Relaxed structures from a DFT study of these cases:
- HfCl4 adsorbed on a full inhibitor layer of bis(dimethylamino)dimethylsilane (bound by SiMe2(NMe2)2 → SiC4H12N* + C2H6N*; 1.3 per nm²) on bare C54-TiSi2(001)
- the reaction HfCl4 → HfCl3* + Cl* at a full inhibitor layer of bis(dimethylamino)dimethylsilane (bound by SiMe2(NMe2)2 → SiC4H12N* + C2H6N*; 1.3 per nm²) on bare C54-TiSi2(001)
- the reaction HfCl4 → HfCl4* (between the inhibitors) at a full inhibitor layer of bis(dimethylamino)dimethylsilane (bound by SiMe2(NMe2)2 → SiC4H12N* + C2H6N*; 1.3 per nm²) on bare C54-TiSi2(001)
- HfCl4 adsorbed on a full inhibitor layer of bis(dimethylamino)dimethylsilane (bound by SiMe2(NMe2)2 → SiC4H12N* + C2H6N*; 1.3 per nm²), less one molecule per cell, on bare C54-TiSi2(001)
- the reaction HfCl4 → HfCl3* + Cl* at a full inhibitor layer of bis(dimethylamino)dimethylsilane (bound by SiMe2(NMe2)2 → SiC4H12N* + C2H6N*; 1.3 per nm²), less one molecule per cell, on bare C54-TiSi2(001)

They can include metastable forms and reference structures, such as a clean host or a free molecule. Learned potentials proposed many of the starting structures, and made any amorphous part.

A slab (C12Cl4H36HfN4Si66Ti32), relaxed in r2SCAN+rVV10 with the first 48 atoms held:
155
Lattice="12.5473 0 0 -1.763 12.492 0 0 0 25" pbc="T T F"
Si 4.962 0.254 6
Ti 2.242 0.781 6
Si 12.07 1.307 6
Si 9.447 1.816 6
Ti 6.727 2.342 6
Si 4.008 2.869 6
Si 1.384 3.377 6
Ti 11.212 3.904 6
Si 8.493 4.43 6
Si 5.869 4.939 6
Ti 3.15 5.465 6
Si 0.43 5.992 6
Si 10.354 6.5 6
Ti 7.634 7.027 6
Si 4.915 7.553 6
Si 2.292 8.062 6
Ti -0.428 8.588 6
Si 9.4 9.115 6
Si 6.776 9.623 6
Ti 4.057 10.15 6
Si 1.338 10.676 6
Si -1.286 11.184 6
Ti 8.542 11.711 6
Si 5.822 12.238 6
Ti 0 0 8.127
Si 9.828 0.527 8.127
Si 7.204 1.035 8.127
Ti 4.485 1.562 8.127
Si 1.765 2.088 8.127
Si 11.689 2.596 8.127
Ti 8.97 3.123 8.127
Si 6.25 3.65 8.127
Si 3.627 4.158 8.127
Ti 0.907 4.684 8.127
Si 10.735 5.211 8.127
Si 8.112 5.719 8.127
Ti 5.392 6.246 8.127
Si 2.673 6.773 8.127
Si 0.049 7.281 8.127
Ti 9.877 7.808 8.127
Si 7.158 8.334 8.127
Si 4.534 8.842 8.127
Ti 1.815 9.369 8.127
Si -0.905 9.896 8.127
Si 9.019 10.404 8.127
Ti 6.299 10.931 8.127
Si 3.58 11.457 8.127
Si 0.956 11.965 8.127
Si 3.565 0.512 10.247
Si 8.058 2.086 10.223
Si 10.799 8.857 10.232
Ti 0.041 10.915 10.248
Ti 6.28 0.006 10.256
Si 0.946 0.999 10.327
Ti 10.764 1.54 10.317
Si 5.386 2.637 10.299
Ti 2.7 3.118 10.305
Si 0.014 3.585 10.261
Si 9.869 4.173 10.286
Ti 7.173 4.704 10.308
Si 4.466 5.233 10.322
Si 1.822 5.733 10.271
Ti -0.875 6.232 10.305
Si 8.959 6.771 10.306
Si 6.296 7.326 10.273
Ti 3.586 7.83 10.32
Si 0.866 8.362 10.324
Ti 8.103 9.369 10.264
Si 5.369 9.875 10.289
Si 2.776 10.384 10.3
Si 9.868 11.452 10.272
Si 7.236 11.951 10.251
Ti 8.468 0.779 12.329
Si 5.758 1.36 12.338
Si 3.192 1.65 12.333
Si 10.203 2.932 12.337
Si 7.612 3.202 12.293
Si 2.121 4.529 12.347
Si -0.443 4.717 12.317
Si 6.646 6.154 12.34
Si 11.135 7.708 12.299
Si 5.05 11.149 12.327
Si 4.038 6.484 12.412
Si 8.563 8.026 12.385
Ti 10.303 10.129 12.38
Si 7.643 10.784 12.366
Ti 2.318 11.724 12.391
Si -0.45 12.114 12.408
Si 11.137 0.182 12.501
Ti 0.453 2.294 12.541
Ti 1.23 6.974 12.452
Ti 5.902 8.645 12.543
Si 0.496 9.714 12.483
Ti 4.896 3.917 12.641
Ti 9.386 5.446 12.616
Si 2.99 9.025 12.564
N 4.828 3.734 14.61
N 9.181 5.497 14.567
Si 3.879 9.384 14.681
Si 11.48 0.738 14.756
N 0.269 1.993 14.807
H 7.912 3.829 14.801
N 5.644 8.955 14.81
H 6.145 2.101 14.864
H 3.519 5.354 14.924
H 10.432 7.171 14.878
H 5.304 6.87 15.023
H 6.339 10.942 15.044
H 2.499 11.404 15.025
H 4.196 11.914 15.004
H 1.815 0.555 15.057
H 11.526 3.678 15.058
Cl 0.654 6.657 15.078
H 2.32 2.236 15.245
H -1.403 11.202 15.233
H 9.574 2.29 15.292
H 6.958 7.398 15.319
C 3.521 11.127 15.335
C 5.434 2.703 15.431
H 0.689 3.968 15.393
C 8.311 4.667 15.374
C 9.765 6.509 15.428
H 7.515 9.681 15.433
C 1.517 1.524 15.452
C -0.122 3.245 15.496
C 4.042 4.579 15.488
C 5.908 7.656 15.469
C 6.462 9.965 15.508
H 9.221 0.606 15.683
C 9.996 1.38 15.716
H 9.447 10.98 15.683
C 10.278 11.692 15.684
H 4.671 2.021 15.843
H 7.448 5.236 15.757
H 8.985 7.133 15.896
H 3.157 7.334 15.888
H 3.288 3.996 16.042
H 2.034 8.789 16
C 3.054 8.4 16.108
H 10.332 6.043 16.244
H 5.966 3.144 16.288
H 8.845 4.269 16.25
H 4.674 5.056 16.253
H 3.497 11.128 16.43
H 1.385 1.448 16.539
H 5.707 7.705 16.548
H -0.293 3.065 16.563
H 6.187 10.024 16.57
H 10.517 11.912 16.729
H 10.225 1.564 16.77
H 3.49 8.671 17.071
Hf 1.19 7.034 17.379
Cl -0.413 5.59 18.241
Cl 0.429 9.052 18.234
Cl 3.007 6.139 18.532

A slab (C12Cl4H36HfN4Si66Ti32), relaxed in r2SCAN+rVV10 with the first 48 atoms held:
155
Lattice="12.5473 0 0 -1.763 12.492 0 0 0 25" pbc="T T F"
Si 4.962 0.254 6
Ti 2.242 0.781 6
Si 12.07 1.307 6
Si 9.447 1.816 6
Ti 6.727 2.342 6
Si 4.008 2.869 6
Si 1.384 3.377 6
Ti 11.212 3.904 6
Si 8.493 4.43 6
Si 5.869 4.939 6
Ti 3.15 5.465 6
Si 0.43 5.992 6
Si 10.354 6.5 6
Ti 7.634 7.027 6
Si 4.915 7.553 6
Si 2.292 8.062 6
Ti -0.428 8.588 6
Si 9.4 9.115 6
Si 6.776 9.623 6
Ti 4.057 10.15 6
Si 1.338 10.676 6
Si -1.286 11.184 6
Ti 8.542 11.711 6
Si 5.822 12.238 6
Ti 0 0 8.127
Si 9.828 0.527 8.127
Si 7.204 1.035 8.127
Ti 4.485 1.562 8.127
Si 1.765 2.088 8.127
Si 11.689 2.596 8.127
Ti 8.97 3.123 8.127
Si 6.25 3.65 8.127
Si 3.627 4.158 8.127
Ti 0.907 4.684 8.127
Si 10.735 5.211 8.127
Si 8.112 5.719 8.127
Ti 5.392 6.246 8.127
Si 2.673 6.773 8.127
Si 0.049 7.281 8.127
Ti 9.877 7.808 8.127
Si 7.158 8.334 8.127
Si 4.534 8.842 8.127
Ti 1.815 9.369 8.127
Si -0.905 9.896 8.127
Si 9.019 10.404 8.127
Ti 6.299 10.931 8.127
Si 3.58 11.457 8.127
Si 0.956 11.965 8.127
Ti 6.279 0 10.232
Si 3.562 0.51 10.248
Si 8.061 2.074 10.225
Si 10.801 8.859 10.232
Ti 8.098 9.375 10.246
Si 0.948 1.004 10.32
Ti 10.764 1.542 10.324
Si 5.399 2.608 10.318
Ti 2.708 3.113 10.301
Si 0.015 3.585 10.26
Si 9.866 4.179 10.286
Ti 7.174 4.704 10.318
Si 4.476 5.221 10.316
Si 1.827 5.724 10.271
Ti -0.876 6.234 10.304
Si 8.95 6.79 10.319
Si 6.291 7.339 10.271
Ti 3.585 7.827 10.328
Si 0.866 8.357 10.317
Si 5.359 9.894 10.307
Si 2.778 10.389 10.295
Ti 0.041 10.914 10.25
Si 9.866 11.449 10.269
Si 7.242 11.942 10.264
Ti 8.49 0.773 12.35
Si 3.218 1.662 12.333
Si 10.197 2.952 12.341
Si 7.603 3.182 12.296
Si 2.126 4.515 12.346
Si -0.442 4.72 12.314
Si 6.662 6.182 12.34
Si 11.122 7.702 12.299
Si 5.803 1.269 12.367
Si 4.053 6.453 12.401
Ti 1.237 6.967 12.445
Si 8.541 8.103 12.405
Ti 10.324 10.134 12.387
Si 7.658 10.728 12.378
Si 5.025 11.224 12.355
Ti 2.301 11.72 12.397
Si -0.457 12.144 12.388
Si 11.148 0.167 12.494
Ti 0.453 2.292 12.542
Si 0.503 9.677 12.464
Ti 4.92 3.905 12.641
Ti 9.391 5.472 12.619
Ti 5.888 8.661 12.556
Si 2.988 9.039 12.562
N 4.857 3.73 14.609
N 9.201 5.554 14.57
Si 11.481 0.722 14.75
Si 3.843 9.366 14.704
N 0.275 1.974 14.807
H 7.954 3.867 14.792
N 5.615 8.968 14.82
H 6.199 2.117 14.87
H 3.511 5.323 14.916
H 10.411 7.255 14.891
H 1.815 0.527 15.047
H 5.312 6.876 15.028
H 4.127 11.889 15.048
H 11.544 3.668 15.067
Cl 0.643 6.626 15.065
H 6.281 10.965 15.051
H 2.436 11.365 15.057
H 2.327 2.204 15.25
H -1.407 11.18 15.223
H 9.59 2.288 15.301
H 6.959 7.43 15.311
C 5.48 2.712 15.434
H 0.709 3.94 15.41
C 8.347 4.702 15.373
C 9.76 6.574 15.437
C 3.458 11.095 15.372
C 1.52 1.494 15.45
C -0.108 3.223 15.504
C 4.053 4.562 15.483
C 5.907 7.671 15.471
H 7.474 9.722 15.45
C 6.417 9.992 15.519
H 9.213 0.602 15.662
C 9.999 1.366 15.711
H 9.439 10.959 15.658
C 10.272 11.669 15.671
H 7.481 5.256 15.77
H 4.727 2.021 15.85
H 8.967 7.175 15.911
H 3.145 7.292 15.892
H 3.313 3.965 16.041
H 2.015 8.738 16.026
C 3.038 8.355 16.12
H 8.894 4.299 16.239
H 4.676 5.056 16.245
H 6.005 3.166 16.288
H 10.338 6.117 16.25
H 1.386 1.41 16.536
H 3.428 11.085 16.467
H -0.284 3.036 16.57
H 5.715 7.714 16.551
H 6.134 10.05 16.579
H 10.505 11.88 16.72
H 10.225 1.528 16.77
H 3.478 8.619 17.083
Hf 1.163 6.973 17.373
Cl -0.431 5.514 18.225
Cl 0.375 8.981 18.225
Cl 2.981 6.089 18.535

A slab (C12H36N4Si66Ti32), relaxed in r2SCAN+rVV10 with the first 48 atoms held:
150
Lattice="12.5473 0 0 -1.763 12.492 0 0 0 25" pbc="T T F"
Si 4.962 0.254 6
Ti 2.242 0.781 6
Si 12.07 1.307 6
Si 9.447 1.816 6
Ti 6.727 2.342 6
Si 4.008 2.869 6
Si 1.384 3.377 6
Ti 11.212 3.904 6
Si 8.493 4.43 6
Si 5.869 4.939 6
Ti 3.15 5.465 6
Si 0.43 5.992 6
Si 10.354 6.5 6
Ti 7.634 7.027 6
Si 4.915 7.553 6
Si 2.292 8.062 6
Ti -0.428 8.588 6
Si 9.4 9.115 6
Si 6.776 9.623 6
Ti 4.057 10.15 6
Si 1.338 10.676 6
Si -1.286 11.184 6
Ti 8.542 11.711 6
Si 5.822 12.238 6
Ti 0 0 8.127
Si 9.828 0.527 8.127
Si 7.204 1.035 8.127
Ti 4.485 1.562 8.127
Si 1.765 2.088 8.127
Si 11.689 2.596 8.127
Ti 8.97 3.123 8.127
Si 6.25 3.65 8.127
Si 3.627 4.158 8.127
Ti 0.907 4.684 8.127
Si 10.735 5.211 8.127
Si 8.112 5.719 8.127
Ti 5.392 6.246 8.127
Si 2.673 6.773 8.127
Si 0.049 7.281 8.127
Ti 9.877 7.808 8.127
Si 7.158 8.334 8.127
Si 4.534 8.842 8.127
Ti 1.815 9.369 8.127
Si -0.905 9.896 8.127
Si 9.019 10.404 8.127
Ti 6.299 10.931 8.127
Si 3.58 11.457 8.127
Si 0.956 11.965 8.127
Si 3.555 0.515 10.248
Si 8.067 2.065 10.233
Si 10.8 8.856 10.239
Ti 4.517 12.484 10.224
Si 0.944 1.019 10.325
Ti 10.767 1.542 10.323
Si 5.407 2.592 10.322
Ti 2.705 3.115 10.308
Si -0.005 3.606 10.274
Si 9.863 4.186 10.284
Ti 7.18 4.695 10.323
Si 4.491 5.199 10.305
Si 1.835 5.715 10.251
Ti -0.875 6.243 10.291
Si 8.945 6.797 10.334
Si 6.286 7.345 10.275
Ti 3.582 7.82 10.333
Si 0.865 8.37 10.282
Ti 8.1 9.373 10.253
Si 5.362 9.897 10.324
Si 2.773 10.401 10.281
Ti 0.031 10.925 10.257
Si 9.862 11.446 10.266
Si 7.244 11.929 10.278
Si 3.232 1.666 12.337
Si 10.232 2.969 12.331
Si 7.646 3.177 12.313
Si -0.406 4.803 12.335
Si 6.709 6.2 12.34
Si 11.155 7.689 12.314
Ti 8.497 0.757 12.363
Si 5.825 1.223 12.379
Si 2.142 4.546 12.356
Si 4.108 6.414 12.376
Ti 1.288 7.005 12.352
Si 0.538 9.652 12.432
Ti 10.343 10.136 12.388
Si 7.66 10.681 12.411
Si 4.974 11.246 12.377
Ti 2.289 11.721 12.397
Si -0.471 12.175 12.396
Si 11.167 0.165 12.492
Ti 0.424 2.327 12.547
Si 8.548 8.148 12.452
Si 3.036 9.098 12.517
Ti 4.962 3.871 12.638
Ti 9.418 5.477 12.631
Ti 5.848 8.649 12.593
N 5.016 3.627 14.6
N 9.407 5.541 14.593
Si 11.445 0.802 14.735
N 0.198 2.1 14.812
H 7.672 4.355 14.8
Si 3.653 9.058 14.774
H 6.446 2.096 14.87
H 3.564 5.117 14.887
H 11.142 6.699 14.895
N 5.479 8.884 14.862
H 11.384 3.72 15.035
H 3.573 11.588 14.998
H 1.776 0.7 15.073
H 5.486 6.77 15.064
H 5.862 10.957 15.106
H 9.446 2.277 15.172
H 2.242 2.391 15.255
H -1.391 11.324 15.299
C 5.677 2.636 15.423
H 0.53 4.113 15.361
C 8.395 4.901 15.409
C 10.285 6.312 15.448
H 7.03 7.566 15.386
H 7.233 9.893 15.447
H 2.05 10.779 15.438
C 1.454 1.663 15.463
C -0.241 3.346 15.479
C 4.178 4.431 15.469
C 5.947 7.644 15.518
C 3.143 10.72 15.509
H 9.17 0.581 15.585
C 9.9 1.399 15.631
H 2.975 6.778 15.634
C 6.15 10.007 15.552
H 9.454 11.056 15.696
C 10.262 11.795 15.715
H 4.955 1.895 15.805
H 9.756 7.172 15.892
C 2.834 7.816 15.923
H 1.76 8.029 15.903
H 7.833 5.637 16.005
H 3.502 3.803 16.071
H 8.848 4.198 16.127
H 4.78 5.011 16.185
H 6.151 3.106 16.299
H 10.663 5.7 16.283
H 1.322 1.587 16.55
H -0.4 3.175 16.552
H 5.723 7.655 16.593
H 5.896 10.012 16.62
H 3.401 10.797 16.57
H 10.078 1.612 16.69
H 10.457 12.044 16.762
H 3.17 7.934 16.958

A slab (C12Cl4H36HfN4Si66Ti32), relaxed in r2SCAN+rVV10 with the first 48 atoms held:
155
Lattice="12.5473 0 0 -1.763 12.492 0 0 0 25" pbc="T T F"
Si 4.962 0.254 6
Ti 2.242 0.781 6
Si 12.07 1.307 6
Si 9.447 1.816 6
Ti 6.727 2.342 6
Si 4.008 2.869 6
Si 1.384 3.377 6
Ti 11.212 3.904 6
Si 8.493 4.43 6
Si 5.869 4.939 6
Ti 3.15 5.465 6
Si 0.43 5.992 6
Si 10.354 6.5 6
Ti 7.634 7.027 6
Si 4.915 7.553 6
Si 2.292 8.062 6
Ti -0.428 8.588 6
Si 9.4 9.115 6
Si 6.776 9.623 6
Ti 4.057 10.15 6
Si 1.338 10.676 6
Si -1.286 11.184 6
Ti 8.542 11.711 6
Si 5.822 12.238 6
Ti 0 0 8.127
Si 9.828 0.527 8.127
Si 7.204 1.035 8.127
Ti 4.485 1.562 8.127
Si 1.765 2.088 8.127
Si 11.689 2.596 8.127
Ti 8.97 3.123 8.127
Si 6.25 3.65 8.127
Si 3.627 4.158 8.127
Ti 0.907 4.684 8.127
Si 10.735 5.211 8.127
Si 8.112 5.719 8.127
Ti 5.392 6.246 8.127
Si 2.673 6.773 8.127
Si 0.049 7.281 8.127
Ti 9.877 7.808 8.127
Si 7.158 8.334 8.127
Si 4.534 8.842 8.127
Ti 1.815 9.369 8.127
Si -0.905 9.896 8.127
Si 9.019 10.404 8.127
Ti 6.299 10.931 8.127
Si 3.58 11.457 8.127
Si 0.956 11.965 8.127
Si 8.054 2.085 10.235
Ti -0.868 6.221 10.25
Si 10.786 8.841 10.223
Si 7.215 11.986 10.234
Ti 4.517 12.488 10.249
Si 3.577 0.506 10.275
Si 0.927 1.072 10.268
Si 5.394 2.608 10.311
Ti 2.711 3.132 10.27
Si 0.014 3.617 10.276
Si 9.867 4.195 10.258
Ti 7.179 4.684 10.278
Si 4.484 5.201 10.307
Si 1.836 5.727 10.296
Si 8.977 6.731 10.269
Si 6.286 7.323 10.266
Si 0.942 8.289 10.27
Ti 8.101 9.368 10.291
Si 5.362 9.9 10.317
Si 2.737 10.394 10.338
Ti 0 10.947 10.27
Si 9.864 11.453 10.283
Ti 10.762 1.532 10.356
Ti 3.605 7.846 10.389
Si 11.231 7.65 12.24
Si 0.639 9.575 12.247
Si 3.183 1.725 12.326
Si 10.236 3.012 12.288
Si 7.645 3.234 12.299
Si -0.387 4.821 12.315
Si 6.731 6.131 12.298
Si 8.675 7.944 12.31
Si 7.628 10.867 12.297
Si -0.57 12.353 12.29
Ti 8.483 0.796 12.361
Si 5.781 1.288 12.356
Si 2.19 4.502 12.367
Si 4.164 6.419 12.403
Ti 10.388 10.099 12.404
Si 4.965 11.154 12.39
Ti 0.422 2.363 12.548
Ti 1.343 7.048 12.504
Ti 5.943 8.606 12.546
Ti 2.231 11.711 12.514
Si 11.228 0.078 12.644
Ti 9.431 5.458 12.621
Ti 4.954 3.869 12.655
Si 3.327 9.198 12.927
N 4.974 3.649 14.607
N 9.398 5.475 14.587
H 9.034 2.084 14.669
N -0.044 2.242 14.783
H 10.9 6.949 14.799
N 6.39 8.635 14.769
Hf 1.285 9.465 14.758
Cl -1.237 9.872 14.754
Si 11.283 0.864 14.867
H 6.179 1.929 14.862
H 7.877 4.045 14.892
H 3.737 5.333 14.924
H 7.683 6.993 14.901
H 8.399 9.252 14.92
Cl 1.864 11.88 14.935
H 11.106 3.826 14.974
H 5.975 6.567 15.035
Cl 1.194 6.972 14.958
H 7.223 10.579 14.956
H 1.593 0.91 15.06
Si 4.652 9.12 15.058
H 1.999 2.627 15.165
H 4.824 11.662 15.244
C 6.724 7.305 15.311
C 7.413 9.559 15.286
H 8.961 0.456 15.386
C 9.537 1.392 15.351
C 1.246 1.876 15.417
C 5.547 2.606 15.437
C 12.023 3.475 15.443
H 0.23 4.261 15.35
C 10.215 6.357 15.403
C 4.223 4.533 15.482
C 8.564 4.674 15.46
H 4.758 2.007 15.916
C 4.721 10.8 15.905
H 3.442 3.984 16.029
H 9.592 7.053 15.986
H 9.175 4.035 16.112
H 7.962 5.302 16.131
H 10.815 5.788 16.128
H 6.157 3.041 16.244
H 4.882 4.977 16.244
H 3.939 6.946 16.158
H 9.471 1.826 16.353
H 6.795 7.344 16.405
C 4.07 7.985 16.436
H 7.435 9.536 16.383
H 9.34 11.462 16.442
H -1.523 11.955 16.377
C 10.004 12.325 16.358
H 1.149 1.83 16.508
H 11.846 3.295 16.512
H 3.814 10.933 16.496
H 5.561 10.789 16.605
H 3.132 8.339 16.864
H 11.604 0.457 17.245
H 4.819 8.046 17.233
Cl 1.016 9.595 17.187

A slab (C12Cl4H36HfN4Si66Ti32), relaxed in r2SCAN+rVV10 with the first 48 atoms held:
155
Lattice="12.5473 0 0 -1.763 12.492 0 0 0 25" pbc="T T F"
Si 4.962 0.254 6
Ti 2.242 0.781 6
Si 12.07 1.307 6
Si 9.447 1.816 6
Ti 6.727 2.342 6
Si 4.008 2.869 6
Si 1.384 3.377 6
Ti 11.212 3.904 6
Si 8.493 4.43 6
Si 5.869 4.939 6
Ti 3.15 5.465 6
Si 0.43 5.992 6
Si 10.354 6.5 6
Ti 7.634 7.027 6
Si 4.915 7.553 6
Si 2.292 8.062 6
Ti -0.428 8.588 6
Si 9.4 9.115 6
Si 6.776 9.623 6
Ti 4.057 10.15 6
Si 1.338 10.676 6
Si -1.286 11.184 6
Ti 8.542 11.711 6
Si 5.822 12.238 6
Ti 0 0 8.127
Si 9.828 0.527 8.127
Si 7.204 1.035 8.127
Ti 4.485 1.562 8.127
Si 1.765 2.088 8.127
Si 11.689 2.596 8.127
Ti 8.97 3.123 8.127
Si 6.25 3.65 8.127
Si 3.627 4.158 8.127
Ti 0.907 4.684 8.127
Si 10.735 5.211 8.127
Si 8.112 5.719 8.127
Ti 5.392 6.246 8.127
Si 2.673 6.773 8.127
Si 0.049 7.281 8.127
Ti 9.877 7.808 8.127
Si 7.158 8.334 8.127
Si 4.534 8.842 8.127
Ti 1.815 9.369 8.127
Si -0.905 9.896 8.127
Si 9.019 10.404 8.127
Ti 6.299 10.931 8.127
Si 3.58 11.457 8.127
Si 0.956 11.965 8.127
Si 8.053 2.101 10.233
Si 10.793 8.857 10.24
Si 7.225 11.97 10.243
Si 3.572 0.516 10.267
Si 0.92 1.048 10.288
Ti 10.756 1.537 10.349
Si 5.371 2.645 10.288
Ti 2.689 3.136 10.262
Si -0.004 3.626 10.282
Si 9.867 4.198 10.263
Ti 7.177 4.689 10.281
Si 4.483 5.181 10.276
Si 1.82 5.741 10.29
Ti -0.879 6.237 10.261
Si 8.979 6.727 10.264
Si 6.292 7.307 10.274
Ti 3.598 7.818 10.307
Si 0.901 8.352 10.336
Ti 8.095 9.373 10.297
Si 5.392 9.86 10.26
Si 2.739 10.391 10.335
Ti 0.02 10.934 10.292
Si 9.869 11.451 10.3
Ti 4.525 12.49 10.276
Ti 8.44 0.787 12.332
Si 5.728 1.402 12.315
Si 3.146 1.725 12.317
Si 10.243 3.002 12.3
Si 7.668 3.248 12.306
Si -0.379 4.849 12.328
Si 6.66 6.104 12.321
Si 4.101 6.39 12.321
Si 11.199 7.662 12.276
Si 8.592 7.914 12.298
Si 7.589 10.86 12.336
Si 5.027 11.037 12.304
Si -0.61 12.289 12.332
Si 2.176 4.501 12.352
Ti 1.381 7.063 12.525
Si 3.161 9.202 12.513
Si 0.51 9.637 12.456
Ti 10.272 10.078 12.527
Ti 2.252 11.744 12.485
Ti 0.434 2.359 12.551
Ti 9.436 5.481 12.639
Ti 5.858 8.574 12.563
Si 11.156 0.175 12.653
Ti 4.924 3.897 12.661
N 4.943 3.681 14.615
N 9.422 5.602 14.59
N 0.106 2.238 14.777
H 11.176 6.766 14.823
N 5.705 8.499 14.845
Hf 1.737 9.505 14.775
Cl 10.214 9.833 14.784
Si 11.271 1.023 14.893
H 6.557 2.331 14.854
H 9.381 2.747 14.863
H 7.616 4.546 14.876
H 5.97 6.38 14.852
H 5.202 11.888 14.875
Cl 2.163 11.96 14.905
H 11.454 3.966 15.034
H 3.293 4.963 14.969
Cl 1.473 7.009 14.983
H 7.772 8.064 15.013
H 7.396 9.785 14.988
H 1.502 0.655 15.062
H 2.205 2.272 15.065
H 4.317 6.935 15.134
H 0.634 4.213 15.332
C 5.367 7.144 15.339
H 8.878 1.134 15.387
C 1.343 1.682 15.381
C 9.685 1.878 15.44
C 5.74 2.771 15.423
C 8.372 5.088 15.447
C 10.354 6.359 15.41
C 7.058 8.818 15.355
C -0.198 3.516 15.458
C 3.988 4.321 15.507
Si 4.385 9.581 15.61
H 5.119 1.953 15.816
C 5.173 11.295 15.792
H 9.851 7.198 15.907
H 7.871 5.905 15.985
H 3.405 3.57 16.057
H 8.779 4.413 16.213
H 10.785 5.727 16.201
H 6.187 11.22 16.193
H 6.171 3.297 16.288
H 4.503 4.922 16.268
H 5.529 7.08 16.42
H 10.797 11.877 16.367
C 9.887 12.469 16.4
H 1.282 1.701 16.475
H 9.76 2.171 16.493
H -0.35 3.352 16.534
H 7.079 8.833 16.452
H 4.569 11.849 16.514
H 9.054 11.787 16.583
Cl 0.589 9.72 16.873
H 11.704 0.669 17.249
C 4.286 9.035 17.428
H 3.767 8.086 17.572
H 5.262 8.979 17.922
H 3.696 9.797 17.945

A slab (C12Cl4H36HfN4Si66Ti32), relaxed in r2SCAN+rVV10 with the first 48 atoms held:
155
Lattice="12.5473 0 0 -1.763 12.492 0 0 0 25" pbc="T T F"
Si 4.962 0.254 6
Ti 2.242 0.781 6
Si 12.07 1.307 6
Si 9.447 1.816 6
Ti 6.727 2.342 6
Si 4.008 2.869 6
Si 1.384 3.377 6
Ti 11.212 3.904 6
Si 8.493 4.43 6
Si 5.869 4.939 6
Ti 3.15 5.465 6
Si 0.43 5.992 6
Si 10.354 6.5 6
Ti 7.634 7.027 6
Si 4.915 7.553 6
Si 2.292 8.062 6
Ti -0.428 8.588 6
Si 9.4 9.115 6
Si 6.776 9.623 6
Ti 4.057 10.15 6
Si 1.338 10.676 6
Si -1.286 11.184 6
Ti 8.542 11.711 6
Si 5.822 12.238 6
Ti 0 0 8.127
Si 9.828 0.527 8.127
Si 7.204 1.035 8.127
Ti 4.485 1.562 8.127
Si 1.765 2.088 8.127
Si 11.689 2.596 8.127
Ti 8.97 3.123 8.127
Si 6.25 3.65 8.127
Si 3.627 4.158 8.127
Ti 0.907 4.684 8.127
Si 10.735 5.211 8.127
Si 8.112 5.719 8.127
Ti 5.392 6.246 8.127
Si 2.673 6.773 8.127
Si 0.049 7.281 8.127
Ti 9.877 7.808 8.127
Si 7.158 8.334 8.127
Si 4.534 8.842 8.127
Ti 1.815 9.369 8.127
Si -0.905 9.896 8.127
Si 9.019 10.404 8.127
Ti 6.299 10.931 8.127
Si 3.58 11.457 8.127
Si 0.956 11.965 8.127
Si 0.901 8.304 10.243
Si 10.765 8.881 10.235
Ti 8.092 9.363 10.246
Si 3.584 0.488 10.254
Si 0.921 1.078 10.264
Ti 10.764 1.556 10.315
Si 8.069 2.072 10.253
Si 5.384 2.607 10.3
Ti 2.702 3.138 10.284
Si 0.001 3.62 10.26
Si 9.872 4.171 10.28
Ti 7.183 4.69 10.336
Si 4.49 5.21 10.298
Si 1.81 5.748 10.261
Ti 11.65 6.243 10.265
Si 8.961 6.762 10.286
Si 6.291 7.327 10.272
Ti 3.585 7.83 10.297
Si 5.36 9.886 10.331
Si 2.754 10.371 10.339
Ti -0.003 10.958 10.254
Si 9.858 11.487 10.313
Si 7.245 11.977 10.266
Ti 4.531 12.46 10.334
Si 0.536 9.567 12.234
Si 3.169 1.672 12.293
Si 10.26 2.949 12.34
Si 7.666 3.187 12.343
Si 2.214 4.575 12.319
Si -0.372 4.834 12.292
Si 6.661 6.179 12.349
Si 11.16 7.69 12.256
Si 8.621 8.008 12.342
Si 7.655 10.741 12.279
Si -0.616 12.344 12.295
Ti 8.509 0.748 12.404
Si 5.729 1.354 12.354
Si 4.098 6.465 12.353
Ti 0.492 2.402 12.529
Ti 1.336 7.053 12.456
Ti 10.373 10.155 12.471
Si 4.842 11.11 12.544
Ti 2.134 11.678 12.497
Ti 4.924 3.898 12.632
Ti 9.412 5.472 12.602
Ti 5.936 8.648 12.582
Si 3.125 9.131 12.592
Si 11.225 0.397 12.66
N 9.266 5.58 14.548
H 7.531 12.472 14.453
N 4.909 3.754 14.599
Hf 1.317 9.369 14.691
N 0.548 2.45 14.768
H 7.376 4.658 14.764
H 11.114 6.563 14.827
N 6.196 9.257 14.8
Si 5.472 10.951 14.813
Si 11.571 1.44 14.867
H 5.654 1.792 14.851
H 4.025 5.652 14.922
Cl 1.232 6.907 14.896
Cl -1.182 9.804 14.883
H 8.201 9.948 14.915
Cl 1.954 11.757 14.923
H 1.809 0.766 14.966
H 2.638 2.325 15.027
H -0.352 4.361 15.021
H 10.105 3.488 15.072
C 6.688 12.34 15.15
H 7.832 0.755 15.158
H 1.402 4.312 15.202
H 4.341 8.282 15.197
C 1.736 1.783 15.329
H 7.986 8.236 15.279
C 5.392 2.673 15.44
C 0.476 3.775 15.409
C 8.13 5.184 15.354
C 10.237 6.25 15.392
H 5.782 7.274 15.376
C 7.546 9.228 15.404
C 4.418 4.803 15.48
C 5.374 8.272 15.548
C 10.305 2.584 15.647
H 9.357 2.074 15.802
H 7.649 6.062 15.812
H 9.811 7.147 15.864
H 6.282 2.983 16.011
H 3.613 4.424 16.128
H 5.217 5.161 16.148
H -1.475 12.096 16.061
H 7.148 12.283 16.14
C 11.887 0.122 16.168
H 4.631 2.371 16.174
H 8.442 4.529 16.181
H 10.574 5.589 16.206
H 9.345 11.852 16.157
H 1.686 1.761 16.425
C 4.554 11.04 16.445
H 0.368 3.676 16.497
H 7.497 9.457 16.478
H 10.684 2.875 16.632
H 5.379 8.474 16.624
H 3.719 10.369 16.617
H 4.204 12.06 16.613
H 11.867 0.608 17.149
Cl 1.579 9.261 17.115
H 5.317 10.827 17.206
